Relaxed surfaces of TaReB (Ima2)

Miller indices refer to the conventional cell with roughly a = 4.8 Å, b = 5.6 Å, c = 5.6 Å. A slab's termination, or an adsorbate's site, needn't be the most stable one. Unless it was free, the lattice is the bulk crystal's, which may come from another functional.

A (100) slab (10 B, 10 Re and 10 Ta atoms), relaxed in r2SCAN with the first 12 atoms held:
30
Lattice="5.5879 0 0 0 5.63 0 0 0 25.6088" pbc="T T F"
B 0 0.002 11.02
B 2.794 2.817 11.02
Ta 3.719 0.927 12.209
Re 0.991 1.83 12.209
Ta 4.663 3.742 12.209
Re 1.803 4.645 12.209
B 0 0.002 13.399
B 2.794 2.817 13.399
Ta 1.869 0.927 14.589
Re 4.597 1.83 14.589
Ta 0.925 3.742 14.589
Re 3.785 4.645 14.589
Ta 3.713 0.927 7.417
Ta 4.668 3.742 7.417
Re 1 1.814 7.608
Re 1.794 4.629 7.608
B 2.816 2.804 8.518
B 5.566 5.619 8.518
Ta 1.868 0.913 9.841
Re 4.564 1.804 9.779
Ta 0.926 3.728 9.841
Re 3.818 4.618 9.779
B 5.529 0.018 15.735
B 2.853 2.833 15.735
Re 0.984 1.846 16.881
Re 1.81 4.661 16.881
Ta 3.739 0.966 17.028
Ta 4.643 3.781 17.028
B 0.111 0.058 17.652
B 2.683 2.873 17.652

A (100) slab (20 B, 20 Re and 20 Ta atoms), relaxed in r2SCAN with the first 16 atoms held:
60
Lattice="5.63 0 0 0 11.1759 0 0 0 26.7986" pbc="T T F"
B 0.002 0 12.209
B 2.817 2.794 12.209
B 0.002 5.588 12.209
B 2.817 8.382 12.209
Re 1.83 0.991 13.399
Re 4.645 1.803 13.399
Ta 0.927 3.719 13.399
Ta 3.742 4.663 13.399
Re 1.83 6.579 13.399
Re 4.645 7.391 13.399
Ta 0.927 9.307 13.399
Ta 3.742 10.25 13.399
B 0.002 0 14.589
B 2.817 2.794 14.589
B 0.002 5.588 14.589
B 2.817 8.382 14.589
B 0.039 0.144 7.925
B 2.852 8.238 7.93
Ta 0.941 9.324 8.536
Ta 3.758 10.235 8.534
Ta 0.947 3.726 8.647
Ta 3.759 4.65 8.646
Re 1.831 1.015 8.75
Re 4.603 1.812 8.755
Re 1.792 6.572 8.759
Re 4.641 7.368 8.755
B 2.809 2.844 9.806
B 5.623 5.537 9.806
B 2.808 8.412 9.821
B 5.624 11.15 9.809
Ta 3.739 0.932 11.032
Ta 0.918 1.869 11.028
Re 4.612 3.802 11.006
Re 1.795 4.58 11.003
Ta 3.726 6.507 11.028
Ta 0.916 7.453 11.031
Re 4.623 9.395 10.969
Re 1.805 10.169 10.972
Ta 3.747 0.94 15.801
Ta 0.93 1.855 15.804
Re 4.62 3.814 15.825
Re 1.792 4.587 15.807
Ta 3.722 6.503 15.752
Ta 0.903 7.46 15.751
Re 4.615 9.389 15.797
Re 1.808 10.162 15.818
B 2.82 2.867 16.981
B 5.612 5.592 17.047
B 2.795 8.398 16.983
B 0.009 11.093 16.982
Re 1.776 6.597 17.989
Re 4.551 7.405 17.988
Re 1.832 0.994 18.111
Re 4.65 1.796 18.11
Ta 0.952 3.751 18.194
Ta 3.747 4.686 18.221
Ta 0.943 9.266 18.225
Ta 3.766 10.212 18.189
B 0.046 0.066 18.865
B 2.861 2.714 18.871

A (011) slab (8 B, 8 Re and 8 Ta atoms), relaxed in r2SCAN with the first 9 atoms held:
24
Lattice="4.6253 0 0 -2.1766 4.0812 0 0 0 29.3712" pbc="T T F"
Ta 2.244 0.041 12.73
B 4.548 0.047 13.404
B 1.147 2.087 13.404
Re 3.448 2.094 13.989
Ta 1.1 0.727 15.382
Re 1.245 3.416 15.396
Ta 3.443 2.097 16.696
B 4.522 0.062 17.37
B 1.121 2.102 17.37
Ta 1.103 0.726 7.424
Re 1.247 3.414 7.779
Ta 3.441 2.098 8.624
B 0.086 0.223 9.467
B 1.068 1.86 9.467
Re 2.283 0.018 10.042
Ta 2.337 2.761 11.372
Re 0.038 1.365 11.46
Re 2.188 0.075 17.979
Re -0.008 1.393 19.236
Ta 2.308 2.778 19.412
Ta 0.139 4.079 20.724
B 0.032 0.36 21.302
B 0.922 1.843 21.302
Re 3.324 2.168 21.679

A (101) slab (8 B, 8 Re and 8 Ta atoms), relaxed in r2SCAN with the first 10 atoms held:
24
Lattice="4.6253 0 0 1.2499 4.4532 0 0 0 28.2048" pbc="T T F"
B 0.246 0.186 11.396
Re 4.994 2.542 11.668
Ta 2.673 3.188 12.902
B 1.47 1.114 13.214
Re 3.772 0.596 13.485
Ta 5.016 2.641 14.719
B 2.694 2.042 15.031
Re 2.818 4.398 15.303
Ta 3.872 0.591 16.537
B 3.919 2.97 16.848
Ta 1.513 3.323 7.534
B 3.785 2.918 7.966
Re 2.557 0.722 8.115
Ta 4.872 1.276 9.232
B 4.806 3.632 9.48
Re 2.532 3.183 9.894
Ta 2.577 0.762 11.073
Re 1.577 2.447 17.135
Ta 1.601 0.042 18.325
B 5.189 3.875 18.657
Re 3.99 1.792 18.999
Ta 1.67 2.442 20.194
B 0.403 0.306 20.424
Re 4.003 4.317 20.516

A (112) slab (10 B, 10 Re and 10 Ta atoms), relaxed in r2SCAN with the first 10 atoms held:
30
Lattice="4.6253 0 0 0.9267 7.2814 0 0 0 24.9033" pbc="T T F"
Ta 4.552 4.365 10.591
B 1.198 0.436 10.784
B 3.349 6.006 11.896
Re 4.697 2.118 12.067
Ta 2.269 3.932 12.439
Re 1.025 6.319 12.39
Ta 2.376 0.943 12.814
B 4.573 4.295 13.007
B 1.172 2.584 14.119
Re 3.447 5.977 14.29
B 2.271 5.584 7.639
B 3.369 4.228 7.781
Re 3.535 1.978 8.012
Ta 1.094 3.572 8.014
Re 4.535 6.067 7.967
Ta 1.233 0.525 8.253
B 4.776 2.082 9.799
Re 2.255 5.561 9.922
Ta 3.548 0.032 10.206
Re 2.319 2.446 10.227
Re 3.472 2.959 14.632
Ta 4.669 0.495 14.712
Ta 1.123 4.817 14.957
B 2.371 0.965 15.193
Re 1.269 2.575 16.504
B 4.764 6.226 16.737
Re 2.349 6.728 16.703
Ta 3.48 4.256 16.958
Ta 3.552 1.281 17.173
B 1.184 4.821 17.239

A (121) slab (10 B, 10 Re and 10 Ta atoms), relaxed in r2SCAN with the first 10 atoms held:
30
Lattice="4.6253 0 0 -0.9777 7.3071 0 0 0 24.8681" pbc="T T F"
Re 1.296 6.078 10.616
B -0.027 2.167 10.773
B 3.374 0.453 11.88
Ta 1.151 3.812 12.064
Re 1.051 0.776 12.368
Ta 3.494 5.675 12.424
Re 3.472 2.65 12.832
B 1.172 6.046 12.988
B -0.052 4.332 14.095
Ta 3.328 0.384 14.279
B 0.339 0.303 7.569
Ta 2.389 3.377 7.636
Re 2.537 0.323 7.996
Ta 0.036 5.281 7.985
Re 0.124 2.246 8.425
B 2.269 5.46 8.632
B 1.275 4.014 9.582
Ta 3.596 7.194 9.848
Re 3.509 4.213 10.143
Ta 2.286 1.801 10.154
Re 2.257 4.729 14.581
Ta 1.112 2.211 14.659
Re 0.059 6.511 14.929
B 3.476 2.772 15.046
B 1.98 0.637 16.635
Ta -0.05 4.257 16.596
Re 4.394 1.191 16.671
Re 2.283 2.899 16.852
Ta 2.305 6.028 16.896
B -0.003 6.584 17.18

A (031) slab (12 B, 12 Re and 12 Ta atoms), relaxed in r2SCAN with the first 12 atoms held:
36
Lattice="4.7595 0 0 -2.3797 8.8951 0 0 0 24.4045" pbc="T T F"
Re 1.19 6.806 10.987
Re 1.19 3.879 11.1
B 0 8.854 11.353
B 2.38 8.854 11.353
Ta 3.57 2.044 11.638
Ta -1.19 5.012 11.649
Re 1.19 1.461 12.755
Re -1.19 7.429 12.868
B 0 3.509 13.122
B 2.38 3.509 13.122
Ta 1.19 5.594 13.407
Ta 1.19 8.563 13.418
Re 1.19 0.219 7.65
Re -1.19 5.608 7.81
B -0.283 1.722 7.938
B 2.663 1.722 7.938
Ta 1.19 6.765 8.026
Ta 1.19 3.724 8.065
Re 3.57 3.311 9.173
Re 3.57 0.269 9.386
B 0.235 5.286 9.581
B 2.145 5.286 9.581
Ta -1.19 7.386 9.736
Ta 1.19 1.464 9.887
Re 3.569 2.11 14.452
Re -1.19 4.939 14.544
B -0.229 7.069 14.848
B 2.609 7.068 14.848
Ta 1.19 0.381 15.296
Ta 1.19 3.203 15.392
Re 1.19 8.55 16.149
Re 1.19 5.788 16.164
B -0.341 1.74 16.528
B 2.72 1.74 16.528
Ta 3.57 3.909 16.894
Ta -1.19 6.849 16.899

A (010) slab (10 B, 10 Re and 10 Ta atoms), relaxed in r2SCAN with the first 10 atoms held:
30
Lattice="4.7595 0 0 0 5.63 0 0 0 27.9444" pbc="T T F"
B 0 5.628 12.113
B 2.38 5.628 12.113
Ta 1.19 1.888 13.038
Re 3.57 3.8 13.103
Re 3.57 0.985 13.915
Ta 1.19 4.703 13.981
B 0 2.813 14.906
B 2.38 2.813 14.906
Ta 3.57 4.703 15.832
Re 1.19 0.985 15.897
Ta 1.19 2.035 7.443
Re 3.57 3.69 7.732
Ta 1.19 4.82 8.281
Re 3.57 1.096 8.413
B 0.236 2.823 9.36
B 2.144 2.823 9.36
Ta 3.57 4.674 10.191
Re 1.19 0.942 10.333
Ta 3.57 1.888 11.16
Re 1.19 3.816 11.161
Re 1.19 3.748 16.719
Ta 3.57 1.852 16.812
B 0.235 5.624 17.698
B 2.145 5.624 17.698
Re 3.57 3.944 18.635
Ta 1.19 1.932 18.775
Re 3.57 0.95 19.337
Ta 1.19 4.654 19.589
B 2.729 2.746 20.239
B 4.41 2.746 20.239

A (211) slab (24 B, 24 Re and 24 Ta atoms), relaxed in r2SCAN with the first 26 atoms held:
72
Lattice="7.9323 0 0 -0.0595 9.2504 0 0 0 27.1435" pbc="T T F"
Re 1.939 0.842 11.531
Re 1.91 5.468 11.531
Ta 4.595 2.037 12.248
Ta 4.565 6.662 12.248
Re 7.302 2.049 12.255
B 3.905 4.354 12.251
B 7.872 4.354 12.251
Re 7.272 6.674 12.255
B 3.876 8.979 12.251
B 7.842 8.979 12.251
Ta 1.933 3.163 12.924
Ta 1.903 7.788 12.924
Re 5.876 4.243 13.572
Re 5.846 8.868 13.572
Ta 0.629 0.812 14.288
Re 3.335 0.824 14.295
B 3.905 3.129 14.291
B 7.872 3.129 14.291
Ta 0.599 5.438 14.288
Re 3.306 5.449 14.295
B 3.876 7.755 14.291
B 7.842 7.755 14.291
Ta 5.899 1.939 14.964
Ta 5.869 6.564 14.964
Re 1.91 3.019 15.612
Re 1.88 7.644 15.612
Re 1.878 3.256 7.82
B 7.791 2.173 8.081
Ta 4.547 4.384 8.163
B 3.846 2.098 8.341
Re 7.332 4.395 8.333
Ta 4.524 9.026 8.256
B 7.759 6.549 8.464
B 3.968 6.6 8.503
Re 7.236 9.203 8.457
Ta 1.875 0.899 8.819
Ta 1.913 5.68 8.776
Re 5.867 2.083 9.308
Re 5.878 6.656 9.441
B 3.892 5.621 10.133
B 3.9 1.03 10.155
Ta 0.662 3.251 10.232
B 7.884 5.613 10.196
Ta 0.608 7.884 10.217
Re 3.32 7.929 10.201
Re 3.367 3.31 10.278
B -0.004 0.939 10.366
Ta 5.891 4.385 10.867
Ta 5.849 9.037 10.873
B 3.917 1.919 16.299
B 7.88 1.905 16.311
Ta 4.579 4.213 16.293
Re 7.263 4.211 16.302
Ta 4.556 8.832 16.293
Re 7.282 8.823 16.339
B 3.859 6.472 16.406
B 7.872 6.459 16.437
Ta 1.951 0.718 16.949
Ta 1.924 5.319 17.193
Re 5.938 1.839 17.687
Re 5.851 6.511 17.663
B 7.747 5.357 18.17
B 3.948 5.544 18.169
Re 3.393 2.953 18.269
Re 3.32 7.785 18.315
B 7.865 0.694 18.375
B 3.99 0.813 18.359
Ta 0.57 2.981 18.356
Ta 0.525 7.662 18.426
Ta 5.789 4.164 18.93
Ta 5.821 8.804 18.992
Re 1.996 0.54 19.378
